Relaxed structures from a DFT study of Ta at the (11-24)[1-100] symmetric tilt grain boundary in hcp Ru

They can include metastable forms and reference structures, such as a clean host or a free molecule. Learned potentials proposed many of the starting structures, and made any amorphous part.

A bicrystal and its third vector (Ru119Ta), relaxed in r2SCAN:
120
Lattice="4.6836 -6.8859 -0.0001 4.6836 6.8859 -0.0001 -0.0006 0 25.8189" pbc="T T T"
Ru 4.29 -2.731 0.001
Ru 2.739 0.71 0
Ru 7.418 0.712 0
Ru 4.289 4.152 0.001
Ru 5.073 -5.183 1.161
Ru 1.947 -1.74 1.162
Ru 6.632 -1.74 1.163
Ru 5.073 1.703 1.163
Ru 4.274 -0.721 1.78
Ru 2.748 2.722 1.78
Ru 7.431 2.723 1.78
Ru 4.274 6.166 1.78
Ru 5.043 -3.057 2.617
Ru 1.981 0.386 2.616
Ru 6.665 0.387 2.616
Ru 5.042 3.829 2.618
Ru 4.253 -5.44 3.56
Ru 2.77 -1.996 3.56
Ru 7.453 -1.997 3.561
Ru 4.253 1.445 3.561
Ru 5.071 -0.934 4.337
Ru 1.952 2.509 4.337
Ru 6.634 2.511 4.336
Ru 5.072 5.954 4.336
Ru 4.3 -3.316 5.191
Ru 2.723 0.123 5.192
Ru 7.407 0.126 5.186
Ru 4.3 3.569 5.19
Ru 5.079 -5.69 6.006
Ru 1.944 -2.254 6.011
Ru 6.628 -2.25 6.004
Ru 5.08 1.193 6.008
Ru 4.29 -1.2 6.886
Ru 2.732 2.243 6.876
Ru 7.422 2.243 6.878
Ru 4.287 5.688 6.879
Ru 5.066 -3.574 7.698
Ru 1.958 -0.128 7.7
Ru 6.634 -0.125 7.685
Ru 5.065 3.315 7.7
Ru 4.3 -5.952 8.547
Ru 7.412 -2.511 8.54
Ru 4.291 0.933 8.53
Ru 2.73 -2.517 8.555
Ru 5.111 -1.443 9.344
Ru 1.915 1.992 9.332
Ru 6.599 1.988 9.328
Ru 5.106 5.439 9.328
Ru 7.403 -0.389 10.243
Ru 4.327 -3.832 10.268
Ru 2.698 -0.39 10.275
Ru 4.317 3.057 10.278
Ru 5.077 -6.177 11.117
Ru 1.92 -2.729 11.11
Ru 6.619 -2.744 11.083
Ru 5.072 0.704 11.07
Ru 4.269 -1.722 11.743
Ru 2.732 1.727 11.742
Ru 7.41 1.76 11.74
Ru 4.299 5.169 11.745
Ru 5.076 -4.161 12.91
Ru 1.945 -0.719 12.91
Ta 6.622 -0.69 12.909
Ru 5.065 2.704 12.91
Ru 4.271 -1.722 14.077
Ru 2.734 1.726 14.078
Ru 7.412 1.76 14.08
Ru 4.301 5.169 14.074
Ru 5.078 -6.177 14.702
Ru 1.922 -2.73 14.709
Ru 6.621 -2.745 14.736
Ru 5.074 0.704 14.749
Ru 2.7 -0.39 15.545
Ru 4.318 3.057 15.541
Ru 4.329 -3.832 15.552
Ru 7.405 -0.39 15.576
Ru 5.112 -1.443 16.475
Ru 1.916 1.992 16.487
Ru 6.601 1.988 16.491
Ru 5.108 5.439 16.492
Ru 4.301 -5.952 17.272
Ru 2.731 -2.517 17.265
Ru 7.414 -2.512 17.278
Ru 4.292 0.933 17.289
Ru 5.067 -3.574 18.121
Ru 1.96 -0.128 18.12
Ru 6.636 -0.125 18.134
Ru 5.067 3.315 18.119
Ru 4.292 -1.2 18.934
Ru 2.733 2.243 18.943
Ru 7.424 2.243 18.941
Ru 4.289 5.688 18.94
Ru 5.081 -5.69 19.813
Ru 1.945 -2.254 19.808
Ru 6.63 -2.25 19.815
Ru 5.081 1.193 19.811
Ru 4.302 -3.317 20.628
Ru 2.724 0.123 20.628
Ru 7.408 0.125 20.634
Ru 4.302 3.569 20.629
Ru 5.072 -0.934 21.482
Ru 1.954 2.509 21.483
Ru 6.636 2.511 21.484
Ru 5.074 5.954 21.484
Ru 4.254 -5.44 22.26
Ru 2.772 -1.997 22.26
Ru 7.455 -1.998 22.258
Ru 4.255 1.445 22.259
Ru 5.045 -3.056 23.202
Ru 1.983 0.385 23.203
Ru 6.667 0.386 23.203
Ru 5.044 3.83 23.202
Ru 4.276 -0.721 24.04
Ru 2.75 2.722 24.039
Ru 7.433 2.722 24.039
Ru 4.276 6.166 24.04
Ru 5.077 -5.183 24.657
Ru 1.95 -1.741 24.658
Ru 6.636 -1.74 24.657
Ru 5.076 1.703 24.656

A bicrystal and its third vector (Ru59Ta), relaxed in r2SCAN:
60
Lattice="4.6836 0 0.0001 0 6.8859 -0.0004 0.0006 -0.0013 25.8643" pbc="T T T"
Ru 2.739 0.714 0.001
Ru 4.291 4.158 0
Ru 0.394 1.704 1.163
Ru 1.952 5.147 1.163
Ru 2.751 2.724 1.779
Ru 4.278 6.168 1.779
Ru 1.985 0.386 2.616
Ru 0.362 3.831 2.617
Ru 4.255 1.45 3.56
Ru 2.773 4.892 3.559
Ru 1.954 2.514 4.336
Ru 0.391 5.957 4.337
Ru 2.726 0.127 5.186
Ru 4.303 3.574 5.189
Ru 0.401 1.197 6.007
Ru 1.947 4.633 6.009
Ru 2.737 2.246 6.874
Ru 4.294 5.69 6.884
Ru 0.386 3.315 7.702
Ru 1.953 6.764 7.69
Ru 4.3 0.94 8.526
Ru 2.733 4.377 8.546
Ru 1.921 1.991 9.335
Ru 0.424 5.447 9.345
Ru 2.723 6.505 10.246
Ru 4.325 3.06 10.27
Ru 0.377 0.698 11.072
Ru 1.923 4.15 11.095
Ru 2.733 1.761 11.754
Ru 4.28 5.152 11.76
Ru 0.384 2.692 12.933
Ta 1.931 6.212 12.933
Ru 2.735 1.757 14.111
Ru 4.281 5.15 14.104
Ru 0.379 0.696 14.794
Ru 1.926 4.147 14.768
Ru 4.327 3.058 15.596
Ru 2.724 6.501 15.619
Ru 1.924 1.989 16.53
Ru 0.426 5.443 16.519
Ru 4.302 0.935 17.34
Ru 2.734 4.373 17.32
Ru 0.387 3.312 18.163
Ru 1.955 6.761 18.175
Ru 2.739 2.242 18.991
Ru 4.296 5.687 18.981
Ru 0.403 1.194 19.858
Ru 1.948 4.63 19.856
Ru 2.727 0.124 20.68
Ru 4.305 3.57 20.676
Ru 1.955 2.51 21.53
Ru 0.392 5.953 21.528
Ru 4.257 1.447 22.304
Ru 2.774 4.889 22.306
Ru 1.987 0.383 23.249
Ru 0.364 3.828 23.247
Ru 2.752 2.721 24.087
Ru 4.279 6.164 24.086
Ru 0.394 1.7 24.702
Ru 1.953 5.143 24.702
